Relaxed point defects in AgSiCuCdSe4 (I-4)

Each is one defect in a periodic cell, named by the atoms that it adds and removes. Nearby atoms may have rearranged, and its site needn't be the most stable one. Unless it was free, the lattice is the bulk crystal's, which may come from another functional.

One interstitial Si atom (Ag6Cd6Cu6Se24Si7, charge +2), loosely relaxed in r2SCAN+rVV10:
49
Lattice="-8.8606 2.9535 -5.4096 -2.9535 8.8606 5.4096 2.9535 8.8606 -5.4096" pbc="T T T"
Cu -6.03 8.852 -8.238
Se -4.683 10.289 -6.816
Se -7.011 13.16 -6.8
Se -7.177 7.421 -6.588
Si -5.852 11.714 -5.46
Si -5.932 5.933 -5.371
Ag -2.999 8.868 -5.364
Si -0.061 11.784 -5.423
Ag -8.448 13.965 -4.857
Se 1.339 7.247 -4.162
Se -7.301 16.472 -4.164
Se -7.38 4.695 -4.117
Se -4.499 7.133 -4.067
Se -7.344 10.612 -4.118
Se -1.48 10.593 -4.082
Se -4.439 12.973 -4.138
Cd -5.941 2.958 -2.752
Cu -8.834 11.9 -2.787
Cu -2.989 5.916 -2.697
Cu -8.863 5.95 -2.743
Cd -5.922 8.881 -2.711
Cd -5.869 14.624 -2.684
Cd -0.089 8.919 -2.621
Cu -2.911 11.847 -2.639
Se -4.19 4.342 -1.359
Se -7.648 7.424 -1.351
Se -10.083 10.321 -1.404
Se -4.283 16.287 -1.408
Se -1.786 1.504 -1.327
Se -1.772 7.416 -1.295
Se -4.193 10.315 -1.327
Se -7.685 13.363 -1.3
Se -1.726 13.477 -1.288
Ag -5.93 5.845 -0.077
Si -8.847 8.908 -0.141
Si -3.098 14.914 -0.064
Si -3.067 8.808 -0.045
Ag -5.924 11.831 -0.024
Ag -0.117 5.933 0.138
Si -0.971 13.075 1.074
Se -7.483 10.09 1.244
Se -1.597 4.126 1.327
Se -4.512 7.617 1.259
Se -4.45 13.627 1.253
Se -1.777 10 1.454
Cd -2.933 5.99 2.567
Cu -5.961 8.917 2.639
Cd -3.088 11.952 2.842
Ag -2.931 8.882 5.333

One interstitial Si atom (Ag6Cd6Cu6Se24Si7, charge +1, atomic moments summing to 0.6 μB), relaxed in r2SCAN+rVV10:
49
Lattice="-8.8606 2.9535 -5.4096 -2.9535 8.8606 5.4096 2.9535 8.8606 -5.4096" pbc="T T T"
Cu -6.161 8.721 -8.357
Cd -2.962 11.757 -8.135
Se -4.74 10.264 -6.857
Se -6.957 13.21 -6.746
Se -7.205 7.47 -6.535
Si -5.826 11.699 -5.463
Ag -3.195 14.617 -5.535
Si -5.945 5.968 -5.379
Ag -3.015 8.889 -5.429
Si -0.068 11.803 -5.426
Ag -8.75 13.456 -4.974
Se -7.344 10.569 -4.164
Se -7.331 4.667 -4.116
Se -4.463 7.13 -4.08
Se 1.329 7.323 -4.115
Se -1.49 10.58 -4.107
Se -7.18 16.647 -4.124
Se -4.446 12.895 -4.045
Cu -8.779 5.96 -2.751
Cu -8.772 11.821 -2.766
Cd -5.877 14.702 -2.789
Cd -5.829 8.93 -2.749
Cu -2.993 5.925 -2.638
Cd -0.085 8.982 -2.574
Cu -2.819 11.814 -2.551
Se -1.764 1.637 -1.395
Se -7.622 7.519 -1.408
Se -7.72 13.453 -1.387
Se -4.258 16.288 -1.4
Se -4.23 4.375 -1.32
Se -1.803 7.462 -1.26
Se -4.183 10.343 -1.256
Se -10.067 10.373 -1.335
Se -1.683 13.532 -1.236
Ag -0.063 0.108 -0.093
Si -8.76 8.993 -0.109
Ag -5.943 11.987 -0.101
Si -3.167 8.763 0.037
Si -3.06 14.966 -0.002
Ag -0.243 5.907 0.178
Si -0.606 12.8 0.831
Se -4.648 7.488 1.209
Se -7.346 10.179 1.223
Se -4.445 13.673 1.262
Se -1.637 4.097 1.411
Se -2.005 9.742 1.718
Cd -2.917 6.076 2.571
Cu -5.899 8.913 2.67
Cd -2.936 12.058 2.689

Se in place of one Ag atom (Ag5Cd6Cu6Se25Si6, charge +1), loosely relaxed in r2SCAN+rVV10:
48
Lattice="-8.8606 2.9535 -5.4096 -2.9535 8.8606 5.4096 2.9535 8.8606 -5.4096" pbc="T T T"
Cu -5.87 8.904 -8.241
Se -7.073 7.413 -6.779
Se -4.686 10.423 -6.816
Se -7.041 13.295 -6.749
Si -5.807 5.988 -5.477
Ag -2.951 8.927 -5.507
Ag -8.854 8.848 -5.402
Si -5.889 11.808 -5.441
Ag -8.866 14.679 -5.39
Se 2.324 8.893 -5.338
Si -0.087 11.92 -5.31
Se -7.311 4.76 -4.302
Se -7.321 16.466 -4.163
Se 1.231 7.054 -4.062
Se -4.402 7.195 -4.139
Se -7.312 10.588 -4.121
Se -1.471 10.588 -4.092
Se -4.438 12.993 -4.12
Cd -5.966 3.009 -2.853
Cu -8.755 5.915 -2.801
Cd -5.892 14.735 -2.805
Cu -2.957 5.935 -2.73
Cd -5.857 8.888 -2.715
Cu -2.985 11.766 -2.675
Cu -2.949 17.636 -2.673
Cd -0.035 8.987 -2.563
Cu -8.791 11.744 -2.622
Cd 0.072 14.844 -2.547
Se -4.179 4.371 -1.378
Se -1.864 1.594 -1.315
Se -7.545 7.386 -1.346
Se -1.734 7.425 -1.307
Se -1.712 13.285 -1.33
Se -7.577 13.364 -1.338
Se -4.208 16.13 -1.313
Se -9.985 10.296 -1.166
Se -4.173 10.283 -1.236
Si -3.045 14.622 -0.081
Ag -5.855 5.898 0.017
Si -8.769 8.793 -0.017
Si -2.951 8.83 0.034
Ag -5.977 11.77 0.046
Se -1.545 4.212 1.369
Se -4.345 7.603 1.369
Se -7.418 10.018 1.384
Se -1.477 9.991 1.365
Se -4.396 13.476 1.36
Cd -2.817 11.788 2.685

Se in place of one Cu atom (Ag6Cd6Cu5Se25Si6, charge +3), relaxed in r2SCAN+rVV10:
48
Lattice="-8.8606 2.9535 -5.4096 -2.9535 8.8606 5.4096 2.9535 8.8606 -5.4096" pbc="T T T"
Cu -5.926 8.856 -8.076
Cd -2.912 11.779 -8.057
Se -6.053 14.685 -8.121
Se -7.169 7.343 -6.73
Se -4.675 10.379 -6.719
Se -7.3 13.154 -6.507
Si -5.875 5.97 -5.481
Ag -8.785 9.048 -5.545
Ag -2.931 8.866 -5.373
Si -5.8 11.778 -5.335
Si -5.964 17.74 -5.321
Se -7.295 4.519 -4.309
Se -4.513 7.136 -4.089
Se 1.439 7.105 -4.085
Se -7.318 10.636 -4.078
Se -1.414 10.65 -4.093
Se -4.434 13.083 -4.087
Se -7.351 16.496 -4.029
Cu -2.963 5.92 -2.772
Cd -0.078 8.8 -2.809
Cd -5.9 8.878 -2.709
Cu -8.827 11.847 -2.695
Cu -2.984 11.805 -2.702
Cd -0.063 14.808 -2.656
Cu -2.974 17.735 -2.666
Cd -5.881 14.764 -2.649
Se -4.128 4.386 -1.357
Se -10.012 10.24 -1.376
Se -1.689 1.5 -1.335
Se -1.789 7.432 -1.342
Se -4.18 10.295 -1.312
Se -7.643 13.333 -1.292
Se -1.754 13.333 -1.332
Se -4.174 16.211 -1.284
Se -7.539 7.42 -1.12
Si -2.968 2.889 -0.091
Ag -0.026 17.546 -0.12
Si -2.961 8.875 -0.001
Ag -5.894 11.812 0.007
Si -2.961 14.766 -0.006
Ag -5.728 5.851 0.075
Ag -0.132 11.922 0.145
Se -1.533 4.356 1.089
Se -4.405 7.678 1.33
Se -7.407 10.067 1.311
Se -1.525 10.053 1.34
Se -4.395 13.556 1.291
Cd -2.965 11.83 2.648

Se in place of one Cu atom (Ag6Cd6Cu5Se25Si6, charge +1), relaxed in r2SCAN+rVV10:
48
Lattice="-8.8606 2.9535 -5.4096 -2.9535 8.8606 5.4096 2.9535 8.8606 -5.4096" pbc="T T T"
Cu -5.96 8.876 -8.121
Cd -3.015 11.886 -8.096
Se -5.264 14.432 -7.539
Se -7.17 7.381 -6.726
Se -4.732 10.405 -6.75
Se -7.196 13.249 -6.526
Si -5.914 5.927 -5.512
Ag -3.05 8.817 -5.423
Si -5.909 11.719 -5.314
Si -5.967 17.829 -5.35
Ag -2.661 14.456 -5.051
Se -7.349 4.488 -4.427
Se -1.513 10.617 -4.223
Se -4.549 7.094 -4.087
Se 1.388 7.14 -4.099
Se -7.411 10.506 -4.096
Se -7.38 16.553 -4.101
Se -4.542 12.971 -3.987
Cu -2.883 5.991 -2.755
Cd -0.046 8.955 -2.843
Cd -5.903 8.863 -2.687
Cu -8.829 11.834 -2.708
Cu -2.893 11.803 -2.693
Cd -5.9 14.852 -2.732
Se -1.771 1.59 -1.429
Se -4.162 4.432 -1.438
Se -10.068 10.269 -1.392
Se -7.613 13.385 -1.382
Se -1.747 13.436 -1.393
Se -1.676 7.489 -1.345
Se -4.16 10.302 -1.319
Se -4.186 16.262 -1.34
Se -7.323 7.54 -0.81
Ag -0.202 17.575 -0.256
Si -3.004 2.986 -0.103
Si -2.988 14.806 -0.051
Si -2.938 8.874 -0.027
Ag -5.928 11.822 -0.032
Ag -0.177 5.804 0.054
Ag -0.192 11.971 0.09
Se -4.399 13.57 1.246
Se -1.58 4.001 1.309
Se -4.336 7.689 1.341
Se -1.506 10.082 1.313
Se -7.473 10.168 1.342
Cd -2.883 5.86 2.563
Cd -2.944 11.862 2.648
Cu -5.942 8.899 2.654

Se in place of one Si atom (Ag6Cd6Cu6Se25Si5, charge +2), relaxed in r2SCAN+rVV10:
48
Lattice="-8.8606 2.9535 -5.4096 -2.9535 8.8606 5.4096 2.9535 8.8606 -5.4096" pbc="T T T"
Cu -5.897 8.837 -8.19
Cu -5.951 14.746 -8.135
Se -4.566 10.246 -6.911
Se -7.2 13.313 -6.793
Se -7.133 7.382 -6.704
Si -5.914 5.948 -5.407
Ag -2.936 8.816 -5.439
Se -5.921 11.726 -5.413
Si -0.025 11.779 -5.438
Ag -8.878 8.826 -5.31
Se 1.449 7.127 -4.154
Se -7.361 4.709 -4.134
Se -4.477 7.146 -4.082
Se -1.46 10.58 -4.117
Se -7.331 16.476 -4.134
Se -4.391 13.119 -4.016
Se -7.517 10.515 -3.865
Cd -5.852 3.005 -2.803
Cd -0.038 8.814 -2.767
Cu -2.945 5.939 -2.7
Cu -2.965 11.841 -2.714
Cd -0.015 14.766 -2.71
Cd -5.884 8.812 -2.622
Cu -8.958 11.861 -2.634
Cd -5.943 14.789 -2.632
Se -4.148 16.215 -1.352
Se -1.714 1.536 -1.322
Se -4.151 4.381 -1.339
Se -7.638 7.358 -1.291
Se -1.696 7.407 -1.284
Se -10.071 10.252 -1.3
Se -4.137 10.279 -1.306
Se -7.651 13.348 -1.266
Se -1.746 13.328 -1.324
Ag -5.835 5.899 0.009
Si -8.815 8.822 -0.007
Si -2.922 8.849 0.002
Ag -5.864 11.804 0.008
Ag -0.032 11.826 0.015
Si -2.973 14.771 -0.027
Se -1.57 4.136 1.33
Se -4.37 7.653 1.317
Se -7.394 10.058 1.292
Se -1.551 10.117 1.337
Se -4.402 13.583 1.294
Cu -5.866 8.887 2.7
Cd -2.969 11.887 2.717
Ag -2.947 8.859 5.378

Se in place of one Si atom (Ag6Cd6Cu6Se25Si5, charge +1, atomic moments summing to 0.8 μB), relaxed in r2SCAN+rVV10:
48
Lattice="-8.8606 2.9535 -5.4096 -2.9535 8.8606 5.4096 2.9535 8.8606 -5.4096" pbc="T T T"
Cu -5.893 8.815 -8.196
Se -4.561 10.232 -6.917
Se -7.225 13.355 -6.843
Se -7.129 7.366 -6.714
Si -5.914 5.941 -5.404
Ag -2.936 8.812 -5.436
Se -5.921 11.755 -5.426
Si -0.027 11.795 -5.447
Ag -8.862 8.839 -5.337
Se -7.345 4.702 -4.121
Se -4.477 7.143 -4.083
Se 1.432 7.125 -4.118
Se -1.462 10.59 -4.136
Se -7.322 16.454 -4.13
Se -4.372 13.13 -3.977
Se -7.497 10.491 -3.865
Cd -5.852 2.974 -2.799
Cu -8.893 5.916 -2.761
Cd -0.048 8.838 -2.761
Cu -2.941 5.941 -2.704
Cu -2.928 11.835 -2.694
Cd -0.013 14.768 -2.712
Cd -5.888 8.809 -2.616
Cu -8.946 11.844 -2.628
Cd -5.931 14.786 -2.629
Se -4.162 4.382 -1.352
Se -1.724 1.532 -1.321
Se -7.652 7.364 -1.295
Se -1.704 7.418 -1.288
Se -10.098 10.254 -1.283
Se -4.133 10.279 -1.307
Se -7.655 13.349 -1.272
Se -1.726 13.34 -1.304
Se -4.141 16.207 -1.333
Ag -0.007 0.008 -0.002
Ag -5.847 5.899 0.012
Si -8.836 8.824 -0.009
Si -2.929 8.852 0.008
Ag -5.869 11.814 -0.004
Ag -0.036 11.807 0.011
Si -2.963 14.77 -0.011
Se -1.572 4.163 1.301
Se -4.373 7.652 1.316
Se -7.393 10.05 1.273
Se -1.549 10.106 1.347
Se -4.398 13.574 1.298
Cu -5.881 8.881 2.7
Cd -2.974 11.869 2.721

Ag in place of one Se atom (Ag7Cd6Cu6Se23Si6, charge +1), relaxed in r2SCAN+rVV10:
48
Lattice="-8.8606 2.9535 -5.4096 -2.9535 8.8606 5.4096 2.9535 8.8606 -5.4096" pbc="T T T"
Cu -5.813 8.836 -8.039
Cu -6.435 15.15 -7.659
Se -7.035 13.036 -6.938
Se -7.075 7.281 -6.7
Se -4.577 10.404 -6.747
Ag -8.638 14.673 -5.623
Ag -2.915 8.792 -5.462
Ag -8.727 8.937 -5.484
Si -5.821 11.782 -5.407
Si -5.962 5.804 -5.311
Si -5.888 17.743 -5.334
Se -4.483 7.101 -4.108
Se -7.283 10.626 -4.085
Se -1.439 10.608 -4.13
Se -4.482 13.09 -4.097
Se -7.348 16.464 -4.114
Ag -7.87 4.995 -3.989
Se 1.407 7.003 -4.001
Cd -6.086 3.166 -2.914
Cu -2.955 5.883 -2.753
Cd -0.141 8.767 -2.796
Cd -5.879 8.839 -2.71
Cu -8.853 11.842 -2.72
Cu -2.958 11.85 -2.734
Cd -5.948 14.768 -2.622
Se -4.158 4.312 -1.397
Se -1.606 1.544 -1.278
Se -1.757 7.368 -1.3
Se -10.031 10.324 -1.271
Se -4.14 10.282 -1.345
Se -1.665 13.293 -1.33
Se -4.098 16.15 -1.32
Se -7.612 7.444 -1.235
Se -7.656 13.292 -1.25
Si -2.948 2.929 -0.027
Ag -5.782 5.853 0.019
Si -2.927 8.864 -0.02
Ag -5.92 11.703 0.009
Si -2.925 14.682 -0.011
Ag -0.126 17.522 -0.032
Se -1.487 4.236 1.234
Se -1.442 10.097 1.226
Se -4.376 7.686 1.322
Se -4.397 13.493 1.268
Se -7.485 10.115 1.439
Cd -2.861 11.831 2.623
Cd -2.932 5.96 2.725
Cu -5.852 8.92 2.768

Ag in place of one Se atom (Ag7Cd6Cu6Se23Si6, charge +3), loosely relaxed in r2SCAN+rVV10:
48
Lattice="-8.8606 2.9535 -5.4096 -2.9535 8.8606 5.4096 2.9535 8.8606 -5.4096" pbc="T T T"
Cu -5.858 8.951 -8.251
Cu -6.287 15.052 -7.784
Cd -2.664 11.346 -7.66
Se -7.138 7.423 -6.927
Se -7.063 13.085 -6.86
Se -4.748 10.282 -6.634
Ag -8.717 14.685 -5.553
Si -5.978 5.98 -5.547
Ag -2.941 8.784 -5.425
Ag -2.922 14.729 -5.35
Si -5.906 11.813 -5.347
Si -5.845 17.717 -5.346
Ag -8.302 5.459 -4.875
Se -4.6 7.12 -4.138
Se -7.374 10.606 -4.086
Se -1.434 10.636 -4.129
Se -4.482 13.048 -4.061
Se -7.326 16.485 -4.117
Se 1.33 7.114 -4.046
Cu -3.055 5.926 -2.823
Cd -0.156 8.833 -2.683
Cd -5.922 8.906 -2.689
Cu -8.874 11.85 -2.735
Cu -2.933 11.831 -2.714
Cd -5.895 14.792 -2.664
Cd 0.024 14.882 -2.535
Se -1.632 1.612 -1.264
Se -4.157 4.395 -1.317
Se -7.593 7.433 -1.264
Se -1.839 7.371 -1.342
Se -4.166 10.302 -1.338
Se -1.7 13.321 -1.298
Se -7.704 13.361 -1.348
Se -4.127 16.214 -1.303
Se -9.982 10.368 -1.207
Ag -0.164 17.519 -0.16
Ag 0.075 6 -0.139
Ag -5.946 11.833 -0.121
Si -2.977 8.854 -0.024
Si -2.971 14.714 -0.01
Si -2.927 3.016 0.051
Se -1.49 10.074 1.221
Se -4.473 13.543 1.245
Se -1.486 4.315 1.301
Se -4.362 7.618 1.334
Se -7.305 10.077 1.312
Cd -2.936 11.832 2.486
Cu -5.794 8.866 2.751

Ag in place of one Se atom (Ag7Cd6Cu6Se23Si6, charge -1), relaxed in r2SCAN+rVV10:
48
Lattice="-8.8606 2.9535 -5.4096 -2.9535 8.8606 5.4096 2.9535 8.8606 -5.4096" pbc="T T T"
Ag -5.64 11.793 -10.581
Cd -3.708 11.682 -8.636
Cu -5.8 9.099 -8.237
Cu -6.471 14.991 -7.678
Se -7 7.48 -6.955
Se -7.214 13.031 -6.674
Se -4.609 10.278 -6.508
Ag -8.667 8.888 -5.523
Ag -2.589 8.856 -5.386
Ag -8.786 14.733 -5.403
Si -5.99 6.145 -5.316
Si -5.875 11.722 -5.327
Se 1.393 7.156 -4.205
Se -4.272 7.257 -4.165
Se -4.497 13.075 -4.093
Se -7.315 16.528 -4.121
Ag -7.712 5.175 -3.98
Se -7.339 10.587 -3.971
Se -1.351 10.694 -4.031
Cd -0.112 8.739 -2.768
Cu -3.067 5.833 -2.67
Cd -5.833 8.781 -2.736
Cu -3.034 11.821 -2.68
Cd -5.999 14.74 -2.654
Cu -8.83 11.899 -2.633
Se -4.214 4.067 -1.552
Se -4.08 16.118 -1.45
Se -7.594 7.318 -1.315
Se -1.769 7.342 -1.282
Se -9.996 10.235 -1.343
Se -4.194 10.272 -1.259
Se -1.686 13.282 -1.327
Se -1.548 1.452 -1.222
Se -7.715 13.443 -1.196
Si -2.906 2.924 -0.082
Ag -5.711 5.693 -0.144
Si -8.766 8.819 -0.006
Si -2.942 8.832 0.007
Ag -6.023 11.795 0.039
Si -2.952 14.704 -0.043
Se -1.44 4.201 1.215
Se -4.401 7.58 1.266
Se -1.539 10.063 1.338
Se -4.404 13.529 1.279
Se -7.484 10.074 1.411
Cd -2.914 5.901 2.694
Cu -5.782 8.929 2.7
Cd -2.918 11.877 2.727

Ag in place of one Se atom (Ag7Cd6Cu6Se23Si6, charge -3), loosely relaxed in r2SCAN+rVV10:
48
Lattice="-8.8606 2.9535 -5.4096 -2.9535 8.8606 5.4096 2.9535 8.8606 -5.4096" pbc="T T T"
Cd -3.74 12.019 -8.498
Cu -5.893 9.08 -8.257
Cu -6.396 14.921 -7.276
Se -7.097 7.429 -7.03
Se -4.673 10.286 -6.57
Se -7.28 12.919 -6.565
Ag -8.764 8.761 -5.456
Ag -8.74 14.849 -5.456
Si -6.031 6.151 -5.378
Ag -2.478 9.102 -5.43
Ag -2.844 14.441 -5.373
Si -5.922 11.617 -5.267
Ag -8.575 3.133 -5.036
Se -4.238 7.343 -4.422
Se 1.36 7.188 -4.246
Se -1.174 10.895 -4.172
Se -7.282 16.556 -4.07
Se -4.554 12.928 -3.972
Ag -7.809 5.494 -3.924
Se -7.353 10.433 -3.937
Cu -3.213 5.853 -2.881
Cd -0.2 8.84 -2.901
Cd -5.781 8.619 -2.757
Cu -2.907 11.682 -2.714
Cu -8.894 11.789 -2.687
Cd -6.02 14.694 -2.615
Se -4.628 4.279 -1.84
Se -1.759 7.26 -1.418
Se -4.104 16.097 -1.438
Se -1.491 1.307 -1.265
Se -4.157 10.178 -1.288
Se -1.71 13.299 -1.339
Se -10.025 10.303 -1.177
Se -7.794 13.388 -1.243
Se -7.481 7.356 -1.086
Si -2.664 3.3 -0.38
Si -2.892 8.712 -0.063
Ag -6.065 11.76 -0.008
Si -2.98 14.685 -0.024
Si -8.718 8.895 0.083
Se -1.465 9.994 1.197
Se -4.289 7.465 1.262
Se -4.421 13.455 1.265
Se -7.489 10.134 1.526
Se -1.188 4.143 1.582
Cu -5.744 8.854 2.639
Cd -2.945 11.685 2.661
Cd -2.785 5.864 2.767

Ag in place of one Se atom (Ag7Cd6Cu6Se23Si6, charge -2, atomic moments summing to 0.5 μB), relaxed in r2SCAN+rVV10:
48
Lattice="-8.8606 2.9535 -5.4096 -2.9535 8.8606 5.4096 2.9535 8.8606 -5.4096" pbc="T T T"
Cd -3.628 11.915 -8.438
Cu -5.843 9.138 -8.296
Cu -6.541 14.94 -7.524
Se -7.03 7.498 -7.03
Se -7.298 12.966 -6.577
Se -4.644 10.255 -6.532
Ag -8.698 8.821 -5.49
Si -6.036 6.117 -5.41
Ag -2.605 8.897 -5.424
Ag -8.753 14.845 -5.447
Si -5.897 11.661 -5.298
Ag -8.464 3.122 -5.044
Se -4.275 7.225 -4.274
Se 1.424 7.223 -4.296
Se -1.307 10.667 -4.053
Se -4.506 13.019 -4.077
Se -7.293 16.563 -4.097
Se -7.331 10.491 -3.938
Ag -7.656 5.386 -3.811
Cd -0.111 8.688 -2.774
Cu -3.091 5.827 -2.744
Cd -5.806 8.668 -2.746
Cu -8.854 11.846 -2.677
Cu -2.998 11.771 -2.696
Cd -5.979 14.742 -2.673
Se -4.239 4.097 -1.556
Se -4.089 16.126 -1.454
Se -1.696 13.292 -1.36
Se -7.613 7.311 -1.301
Se -1.785 7.291 -1.298
Se -4.199 10.23 -1.287
Se -10.058 10.317 -1.266
Se -7.722 13.422 -1.269
Se -1.489 1.394 -1.223
Ag -5.795 5.677 -0.188
Si -2.857 2.918 -0.114
Si -2.95 14.714 -0.054
Si -2.95 8.793 -0.01
Si -8.758 8.888 0.013
Ag -6.045 11.774 0.014
Se -1.414 4.146 1.297
Se -4.397 7.545 1.258
Se -1.517 10.05 1.267
Se -4.405 13.511 1.257
Se -7.495 10.121 1.473
Cd -2.86 5.908 2.717
Cu -5.769 8.926 2.689
Cd -2.921 11.827 2.692

Cu in place of one Se atom (Ag6Cd6Cu7Se23Si6, charge +1), loosely relaxed in r2SCAN+rVV10:
48
Lattice="-8.8606 2.9535 -5.4096 -2.9535 8.8606 5.4096 2.9535 8.8606 -5.4096" pbc="T T T"
Ag -5.869 11.779 -10.697
Cu -5.814 8.861 -8.055
Cu -6.269 15.01 -7.819
Se -4.597 10.442 -6.759
Se -7.115 13.104 -6.808
Se -7.088 7.302 -6.722
Ag -2.916 8.84 -5.477
Ag -8.754 8.939 -5.473
Ag -8.769 14.693 -5.482
Si -5.848 11.793 -5.391
Si -5.951 5.843 -5.347
Si -5.886 17.712 -5.339
Cu -7.729 5.091 -4.117
Se -4.474 7.111 -4.125
Se -7.288 10.603 -4.068
Se -1.423 10.601 -4.117
Se -4.469 13.068 -4.087
Se -7.333 16.449 -4.088
Se 1.444 7.047 -4.033
Cd -6.208 3.218 -3.022
Cd -0.093 8.775 -2.768
Cu -2.974 5.882 -2.745
Cd -5.862 8.836 -2.696
Cu -8.856 11.797 -2.691
Cu -2.942 11.834 -2.718
Cd -5.924 14.743 -2.623
Se -4.174 4.253 -1.45
Se -1.607 1.488 -1.265
Se -7.599 7.419 -1.258
Se -1.766 7.378 -1.312
Se -4.147 10.291 -1.318
Se -7.669 13.291 -1.256
Se -1.667 13.308 -1.33
Se -4.113 16.16 -1.313
Se -10.053 10.296 -1.246
Si -2.949 2.909 -0.05
Ag -5.783 5.804 -0.035
Si -2.946 8.847 -0.01
Ag -5.94 11.716 0.034
Si -2.914 14.707 -0.011
Se -1.476 4.206 1.217
Se -4.397 7.64 1.301
Se -1.487 10.052 1.292
Se -4.387 13.517 1.271
Se -7.519 10.12 1.446
Cd -2.908 11.821 2.644
Cd -2.92 5.94 2.706
Cu -5.864 8.899 2.733

Cu in place of one Se atom (Ag6Cd6Cu7Se23Si6, charge -1), relaxed in r2SCAN+rVV10:
48
Lattice="-8.8606 2.9535 -5.4096 -2.9535 8.8606 5.4096 2.9535 8.8606 -5.4096" pbc="T T T"
Ag -5.692 12 -10.43
Cd -3.691 11.801 -8.555
Cu -5.808 9.071 -8.238
Cu -6.268 14.776 -7.878
Se -7.021 7.476 -6.941
Se -7.238 13.071 -6.613
Se -4.629 10.289 -6.535
Ag -8.692 8.886 -5.512
Ag -2.61 8.873 -5.411
Si -5.994 6.139 -5.325
Si -5.897 11.718 -5.324
Ag -8.888 14.74 -5.331
Se 1.418 7.164 -4.217
Se -4.281 7.261 -4.186
Cu -7.497 5.164 -4.056
Se -4.489 13.048 -4.096
Se -7.317 16.496 -4.113
Se -7.349 10.573 -3.959
Se -1.334 10.671 -4.042
Cu -3.048 5.854 -2.703
Cd -0.059 8.746 -2.741
Cd -5.821 8.779 -2.726
Cu -3.016 11.79 -2.694
Cd -5.98 14.715 -2.657
Cu -8.85 11.833 -2.58
Se -4.207 4.103 -1.555
Se -7.615 7.323 -1.361
Se -1.686 13.289 -1.355
Se -4.087 16.122 -1.448
Se -1.766 7.357 -1.295
Se -1.567 1.456 -1.24
Se -10.078 10.267 -1.245
Se -4.194 10.279 -1.247
Se -7.724 13.437 -1.209
Ag -5.756 5.713 -0.17
Si -2.907 2.934 -0.086
Si -2.936 14.714 -0.057
Si -8.8 8.807 -0.012
Si -2.954 8.821 0.01
Ag -6.046 11.791 0.048
Se -1.418 4.169 1.22
Se -4.415 7.569 1.266
Se -4.39 13.534 1.263
Se -1.55 10.019 1.372
Se -7.534 10.084 1.412
Cd -2.882 5.902 2.683
Cu -5.813 8.94 2.676
Cd -2.918 11.872 2.717

Cu in place of one Se atom (Ag6Cd6Cu7Se23Si6, charge -3), loosely relaxed in r2SCAN+rVV10:
48
Lattice="-8.8606 2.9535 -5.4096 -2.9535 8.8606 5.4096 2.9535 8.8606 -5.4096" pbc="T T T"
Cd -3.942 11.898 -8.362
Cu -5.853 8.965 -8.309
Cu -6.226 13.865 -8.203
Se -6.998 7.41 -6.863
Se -4.798 10.236 -6.497
Se -7.409 13.05 -6.372
Ag -3.001 14.349 -5.663
Ag -2.588 8.966 -5.569
Si -5.774 5.978 -5.412
Ag -8.745 8.666 -5.293
Si -6.043 11.624 -5.206
Ag -8.903 15.016 -5.202
Ag -8.625 3.554 -4.966
Se -4.127 7.267 -4.312
Se 1.419 7.209 -4.239
Se -7.177 16.708 -4.25
Se -1.352 10.643 -4.063
Se -4.555 12.936 -4.03
Cu -7.147 5.402 -3.839
Se -7.374 10.412 -3.796
Cd -5.951 14.894 -2.868
Cu -2.943 5.922 -2.718
Cd -5.812 8.493 -2.658
Cd -0.047 8.752 -2.7
Cu -2.972 11.759 -2.658
Cu -8.936 11.839 -2.611
Se -7.516 6.715 -1.876
Se -4.1 4.201 -1.481
Se -4.044 16.154 -1.507
Se -7.547 13.413 -1.42
Se -1.696 13.354 -1.393
Se -4.234 10.227 -1.304
Se -1.602 1.496 -1.23
Se -1.717 7.335 -1.197
Se -10.308 10.578 -1.134
Si -8.543 9.16 -0.234
Si -2.937 14.756 -0.069
Si -2.886 3 -0.019
Si -2.993 8.828 0.008
Ag -6.062 11.737 0.108
Se -4.498 7.606 1.225
Se -4.361 13.523 1.243
Se -1.561 10.085 1.292
Se -1.481 4.033 1.474
Se -7.693 10.398 1.652
Cu -5.872 9.097 2.583
Cd -2.858 6.058 2.717
Cd -2.905 11.866 2.742

Cu in place of one Se atom (Ag6Cd6Cu7Se23Si6, charge -2, atomic moments summing to 0.6 μB), relaxed in r2SCAN+rVV10:
48
Lattice="-8.8606 2.9535 -5.4096 -2.9535 8.8606 5.4096 2.9535 8.8606 -5.4096" pbc="T T T"
Cd -3.831 11.993 -8.366
Cu -5.929 9.012 -8.252
Cu -6.263 13.995 -8.166
Se -7.01 7.405 -6.852
Se -4.747 10.274 -6.557
Se -7.411 13.045 -6.398
Ag -2.572 8.981 -5.599
Si -5.776 6.041 -5.363
Ag -8.73 8.725 -5.323
Si -5.99 11.657 -5.25
Ag -8.615 3.598 -4.909
Se 1.455 7.236 -4.282
Se -4.09 7.284 -4.304
Se -1.357 10.649 -4.065
Se -4.493 12.994 -4.125
Se -7.286 16.577 -4.116
Cu -7.191 5.53 -3.783
Se -7.328 10.455 -3.839
Cd -5.922 14.774 -2.774
Cu -2.977 5.881 -2.711
Cd -5.753 8.564 -2.714
Cd -0.044 8.736 -2.73
Cu -3.009 11.776 -2.692
Cu -8.902 11.767 -2.557
Se -7.643 7.001 -1.79
Se -4.176 4.155 -1.541
Se -4.036 16.141 -1.511
Se -1.69 13.326 -1.397
Se -4.201 10.235 -1.287
Se -7.597 13.387 -1.332
Se -1.598 1.491 -1.248
Se -1.714 7.319 -1.235
Se -10.242 10.43 -1.111
Ag -5.906 5.703 -0.354
Si -2.921 2.971 -0.061
Si -8.747 8.941 -0.062
Si -2.914 14.749 -0.077
Si -2.966 8.803 0.001
Ag -6.027 11.735 0.107
Ag -0.125 11.958 0.205
Se -4.474 7.571 1.214
Se -4.342 13.535 1.252
Se -1.479 4.047 1.38
Se -1.555 10.001 1.365
Se -7.656 10.274 1.554
Cu -5.845 9.043 2.588
Cd -2.862 5.996 2.688
Cd -2.896 11.86 2.722
